Relaxed structures from a DFT study of SiH3SiH2 adsorbed on Si-terminated hexagonal MoSi2(10-11)

They can include metastable forms and reference structures, such as a clean host or a free molecule. Learned potentials proposed many of the starting structures, and made any amorphous part.

A slab (H5Mo18Si44), relaxed in rev-vdW-DF2 with the first 27 atoms held:
67
Lattice="10.3614 0 0 -1.1248 10.3002 0 0 0 25" pbc="T T F"
Si 4.466 0.665 6
Si 9.451 2.389 6.018
Si 7.545 4.098 6
Si 2.169 5.822 6.018
Si 0.262 7.532 6
Si 5.248 9.255 6.018
Si 1.502 1.751 6.596
Si 4.58 5.184 6.596
Si 7.659 8.617 6.596
Si 7.383 1.099 7.139
Mo 5.476 2.832 7.148
Si 0.1 4.532 7.139
Mo 8.555 6.265 7.148
Si 3.179 7.965 7.139
Mo 1.273 9.699 7.148
Mo 9.818 0.487 7.717
Mo 2.536 3.92 7.717
Mo 5.614 7.354 7.717
Si 3.408 1.566 8.296
Mo 8.417 3.292 8.287
Si 6.487 4.999 8.296
Mo 1.134 6.726 8.287
Si -0.796 8.433 8.296
Mo 4.213 10.159 8.287
Si 0.491 2.657 8.839
Si 3.57 6.09 8.839
Si 6.649 9.524 8.839
Si 1.388 0.372 9.367
Si 6.375 2.108 9.415
Si 4.472 3.802 9.368
Si 9.439 5.533 9.432
Si 7.549 7.243 9.384
Si 2.156 8.97 9.42
Si 1.48 4.906 10.048
Si 8.767 1.478 10.079
Si 4.557 8.338 10.073
Mo 2.34 2.559 10.481
Mo 5.446 5.981 10.521
Mo 8.503 9.425 10.477
Si 4.266 0.819 10.56
Si 7.346 4.286 10.645
Si 0.063 7.705 10.607
Mo 2.492 7.058 11.134
Mo 6.695 0.194 11.166
Mo 9.784 3.615 11.158
Mo 5.23 3.007 11.591
Mo 1.065 9.934 11.601
Mo 8.392 6.534 11.692
Si 0.318 1.285 11.834
Si 3.323 4.696 11.834
Si 6.427 8.136 11.824
Si 7.651 2.384 12.218
Si 0.458 5.784 12.202
Si 3.447 9.285 12.237
Si 8.719 0.027 12.817
Si 3.213 1.718 12.815
Si 4.444 6.95 12.818
Si -0.939 8.782 12.819
Si 1.475 3.444 12.865
Si 5.714 4.973 12.989
H 8.594 6.876 13.501
Si 7.609 5.674 14.153
H 8.425 4.526 14.668
H 6.245 8.248 15.457
Si 7.013 7.067 15.953
H 8.239 7.548 16.662
H 6.165 6.3 16.915

A slab (H5Mo18Si44), relaxed in rev-vdW-DF2 with the first 27 atoms held:
67
Lattice="10.3614 0 0 -1.1248 10.3002 0 0 0 25" pbc="T T F"
Si 4.466 0.665 6
Si 9.451 2.389 6.018
Si 7.545 4.098 6
Si 2.169 5.822 6.018
Si 0.262 7.532 6
Si 5.248 9.255 6.018
Si 1.502 1.751 6.596
Si 4.58 5.184 6.596
Si 7.659 8.617 6.596
Si 7.383 1.099 7.139
Mo 5.476 2.832 7.148
Si 0.1 4.532 7.139
Mo 8.555 6.265 7.148
Si 3.179 7.965 7.139
Mo 1.273 9.699 7.148
Mo 9.818 0.487 7.717
Mo 2.536 3.92 7.717
Mo 5.614 7.354 7.717
Si 3.408 1.566 8.296
Mo 8.417 3.292 8.287
Si 6.487 4.999 8.296
Mo 1.134 6.726 8.287
Si -0.796 8.433 8.296
Mo 4.213 10.159 8.287
Si 0.491 2.657 8.839
Si 3.57 6.09 8.839
Si 6.649 9.524 8.839
Si 1.393 0.369 9.367
Si 6.369 2.099 9.426
Si 4.464 3.811 9.381
Si 9.438 5.536 9.42
Si 7.546 7.237 9.369
Si 2.169 8.973 9.412
Si 8.768 1.473 10.046
Si 1.479 4.907 10.078
Si 4.564 8.338 10.068
Mo 2.365 2.55 10.522
Mo 5.427 5.982 10.485
Mo 8.498 9.424 10.482
Si 4.263 0.859 10.633
Si 7.346 4.267 10.617
Si 0.064 7.688 10.562
Mo 6.698 0.184 11.139
Mo 9.772 3.626 11.136
Mo 2.491 7.062 11.169
Mo 8.349 6.503 11.605
Mo 1.025 9.88 11.588
Mo 5.311 3.092 11.695
Si 0.254 1.273 11.846
Si 3.349 4.695 11.843
Si 6.469 8.168 11.839
Si 7.742 2.322 12.202
Si 0.368 5.852 12.236
Si 3.442 9.264 12.196
Si 1.363 3.512 12.816
Si 4.5 6.925 12.806
Si 9.368 8.596 12.82
Si 8.746 0.014 12.863
Si 6.348 5.471 12.861
Si 2.625 1.528 13.024
H 5.787 3.904 13.274
Si 4.599 2.258 14.053
H 3.967 9.472 14.911
H 4.246 3.323 15.057
H 7.03 0.562 15.302
Si 5.533 0.534 15.357
H 5.102 0.717 16.778

A slab (H5Mo18Si44), relaxed in rev-vdW-DF2 with the first 27 atoms held:
67
Lattice="10.3614 0 0 -1.1248 10.3002 0 0 0 25" pbc="T T F"
Si 4.466 0.665 6
Si 9.451 2.389 6.018
Si 7.545 4.098 6
Si 2.169 5.822 6.018
Si 0.262 7.532 6
Si 5.248 9.255 6.018
Si 1.502 1.751 6.596
Si 4.58 5.184 6.596
Si 7.659 8.617 6.596
Si 7.383 1.099 7.139
Mo 5.476 2.832 7.148
Si 0.1 4.532 7.139
Mo 8.555 6.265 7.148
Si 3.179 7.965 7.139
Mo 1.273 9.699 7.148
Mo 9.818 0.487 7.717
Mo 2.536 3.92 7.717
Mo 5.614 7.354 7.717
Si 3.408 1.566 8.296
Mo 8.417 3.292 8.287
Si 6.487 4.999 8.296
Mo 1.134 6.726 8.287
Si -0.796 8.433 8.296
Mo 4.213 10.159 8.287
Si 0.491 2.657 8.839
Si 3.57 6.09 8.839
Si 6.649 9.524 8.839
Si 1.392 0.37 9.37
Si 6.373 2.085 9.449
Si 4.453 3.803 9.382
Si 9.448 5.542 9.423
Si 7.548 7.237 9.38
Si 2.167 8.962 9.421
Si 8.783 1.47 10.067
Si 1.506 4.92 10.077
Si 4.59 8.336 10.078
Mo 2.36 2.558 10.467
Mo 5.429 5.969 10.497
Mo 8.49 9.42 10.485
Si 4.247 0.821 10.585
Si 7.356 4.274 10.587
Si 0.069 7.697 10.578
Mo 9.821 3.629 11.134
Mo 2.508 7.051 11.162
Mo 6.692 0.217 11.268
Mo 8.35 6.481 11.614
Mo 1.049 9.898 11.602
Mo 5.293 3.01 11.745
Si 0.311 1.267 11.861
Si 3.408 4.703 11.875
Si 6.477 8.144 11.871
Si 7.861 2.473 12.213
Si 0.381 5.852 12.23
Si 3.432 9.19 12.2
Si 2.98 1.676 12.809
Si 1.481 3.517 12.816
Si 6.304 5.224 12.849
Si 4.577 6.904 12.849
Si 9.398 8.589 12.82
Si 8.801 0.019 12.87
Si 5.926 1.169 13.543
H 5.385 2.862 13.551
H 4.792 0.481 14.301
H 8.511 2.476 15.221
Si 7.271 1.672 15.443
H 7.628 0.384 16.112
H 6.363 2.451 16.345

A slab (H5Mo18Si44), relaxed in rev-vdW-DF2 with the first 27 atoms held:
67
Lattice="10.3614 0 0 -1.1248 10.3002 0 0 0 25" pbc="T T F"
Si 4.466 0.665 6
Si 9.451 2.389 6.018
Si 7.545 4.098 6
Si 2.169 5.822 6.018
Si 0.262 7.532 6
Si 5.248 9.255 6.018
Si 1.502 1.751 6.596
Si 4.58 5.184 6.596
Si 7.659 8.617 6.596
Si 7.383 1.099 7.139
Mo 5.476 2.832 7.148
Si 0.1 4.532 7.139
Mo 8.555 6.265 7.148
Si 3.179 7.965 7.139
Mo 1.273 9.699 7.148
Mo 9.818 0.487 7.717
Mo 2.536 3.92 7.717
Mo 5.614 7.354 7.717
Si 3.408 1.566 8.296
Mo 8.417 3.292 8.287
Si 6.487 4.999 8.296
Mo 1.134 6.726 8.287
Si -0.796 8.433 8.296
Mo 4.213 10.159 8.287
Si 0.491 2.657 8.839
Si 3.57 6.09 8.839
Si 6.649 9.524 8.839
Si 1.388 0.372 9.367
Si 6.376 2.108 9.415
Si 4.472 3.802 9.367
Si 9.439 5.532 9.432
Si 7.549 7.243 9.384
Si 2.156 8.97 9.42
Si 1.48 4.906 10.048
Si 8.767 1.478 10.079
Si 4.557 8.338 10.073
Mo 2.34 2.559 10.481
Mo 5.446 5.981 10.521
Mo 8.503 9.425 10.477
Si 4.266 0.819 10.56
Si 7.347 4.286 10.645
Si 0.063 7.705 10.606
Mo 2.493 7.057 11.135
Mo 6.696 0.194 11.166
Mo 9.784 3.615 11.159
Mo 5.23 3.006 11.59
Mo 1.065 9.934 11.601
Mo 8.392 6.534 11.692
Si 0.318 1.285 11.834
Si 3.323 4.696 11.834
Si 6.427 8.136 11.824
Si 7.651 2.383 12.218
Si 0.458 5.784 12.202
Si 3.447 9.286 12.237
Si 8.719 0.026 12.818
Si 3.214 1.717 12.815
Si 4.445 6.951 12.818
Si -0.939 8.781 12.819
Si 1.476 3.443 12.865
Si 5.713 4.973 12.987
H 8.591 6.868 13.504
Si 7.608 5.669 14.155
H 8.424 4.517 14.663
H 6.279 8.259 15.459
Si 7.002 7.051 15.958
H 8.221 7.49 16.706
H 6.11 6.292 16.886

A slab (H5Mo18Si44), relaxed in rev-vdW-DF2 with the first 27 atoms held:
67
Lattice="10.3614 0 0 -1.1248 10.3002 0 0 0 25" pbc="T T F"
Si 4.466 0.665 6
Si 9.451 2.389 6.018
Si 7.545 4.098 6
Si 2.169 5.822 6.018
Si 0.262 7.532 6
Si 5.248 9.255 6.018
Si 1.502 1.751 6.596
Si 4.58 5.184 6.596
Si 7.659 8.617 6.596
Si 7.383 1.099 7.139
Mo 5.476 2.832 7.148
Si 0.1 4.532 7.139
Mo 8.555 6.265 7.148
Si 3.179 7.965 7.139
Mo 1.273 9.699 7.148
Mo 9.818 0.487 7.717
Mo 2.536 3.92 7.717
Mo 5.614 7.354 7.717
Si 3.408 1.566 8.296
Mo 8.417 3.292 8.287
Si 6.487 4.999 8.296
Mo 1.134 6.726 8.287
Si -0.796 8.433 8.296
Mo 4.213 10.159 8.287
Si 0.491 2.657 8.839
Si 3.57 6.09 8.839
Si 6.649 9.524 8.839
Si 1.388 0.373 9.375
Si 6.361 2.09 9.425
Si 4.468 3.806 9.382
Si 9.451 5.541 9.428
Si 7.545 7.238 9.379
Si 2.161 8.98 9.422
Si 8.773 1.477 10.084
Si 1.486 4.905 10.074
Si 4.564 8.348 10.068
Mo 2.341 2.553 10.479
Si 7.377 4.246 10.532
Mo 5.412 5.982 10.534
Mo 8.504 9.425 10.478
Si 4.278 0.828 10.59
Si 0.064 7.707 10.58
Mo 2.475 7.067 11.14
Mo 6.707 0.191 11.182
Mo 9.793 3.622 11.188
Mo 5.267 3.035 11.616
Mo 8.351 6.482 11.615
Mo 1.061 9.918 11.609
Si 0.321 1.273 11.83
Si 3.369 4.693 11.83
Si 6.479 8.143 11.839
Si 7.678 2.387 12.233
Si 0.395 5.845 12.218
Si 3.451 9.251 12.243
Si 6.496 5.023 12.732
Si 8.774 0.003 12.835
Si 3.228 1.721 12.818
Si 1.514 3.447 12.843
Si 4.49 6.963 12.753
Si 9.398 8.606 12.825
Si 4.499 6.326 15.036
H 1.318 6.399 15.099
H 4.609 4.86 15.31
H 2.304 8.591 15.48
H 5.621 7.043 15.72
Si 2.42 7.136 15.793
H 2.294 6.932 17.268

A slab (H5Mo18Si44), relaxed in rev-vdW-DF2 with the first 27 atoms held:
67
Lattice="10.3614 0 0 -1.1248 10.3002 0 0 0 25" pbc="T T F"
Si 4.466 0.665 6
Si 9.451 2.389 6.018
Si 7.545 4.098 6
Si 2.169 5.822 6.018
Si 0.262 7.532 6
Si 5.248 9.255 6.018
Si 1.502 1.751 6.596
Si 4.58 5.184 6.596
Si 7.659 8.617 6.596
Si 7.383 1.099 7.139
Mo 5.476 2.832 7.148
Si 0.1 4.532 7.139
Mo 8.555 6.265 7.148
Si 3.179 7.965 7.139
Mo 1.273 9.699 7.148
Mo 9.818 0.487 7.717
Mo 2.536 3.92 7.717
Mo 5.614 7.354 7.717
Si 3.408 1.566 8.296
Mo 8.417 3.292 8.287
Si 6.487 4.999 8.296
Mo 1.134 6.726 8.287
Si -0.796 8.433 8.296
Mo 4.213 10.159 8.287
Si 0.491 2.657 8.839
Si 3.57 6.09 8.839
Si 6.649 9.524 8.839
Si 1.4 0.368 9.362
Si 6.354 2.108 9.428
Si 4.447 3.808 9.365
Si 9.441 5.526 9.427
Si 7.547 7.228 9.369
Si 2.166 8.966 9.421
Si 8.779 1.453 10.002
Si 1.495 4.913 10.085
Si 4.567 8.348 10.107
Mo 2.371 2.544 10.486
Mo 5.419 5.973 10.476
Mo 8.513 9.41 10.477
Si 4.271 0.79 10.648
Si 7.346 4.263 10.621
Si 0.065 7.687 10.558
Mo 6.748 0.204 11.1
Mo 9.802 3.62 11.166
Mo 2.497 7.072 11.196
Mo 8.331 6.478 11.608
Mo 1.027 9.889 11.591
Mo 5.273 3.044 11.685
Si 0.237 1.242 11.799
Si 3.408 4.734 11.853
Si 6.46 8.139 11.857
Si 7.771 2.332 12.224
Si 0.364 5.894 12.239
Si 3.444 9.277 12.394
Si 1.465 3.57 12.785
Si 6.267 5.227 12.839
Si 4.56 6.909 12.826
Si 9.397 8.564 12.822
Si 7.639 10.249 12.82
Si 2.69 1.584 12.912
H 4.232 2.339 13.16
Si 5.998 2.225 14.003
H 7.642 2.289 14.006
Si 4.341 10.22 14.401
H 5.54 9.466 14.889
H 5.766 3.118 15.194
H 3.307 10.223 15.499
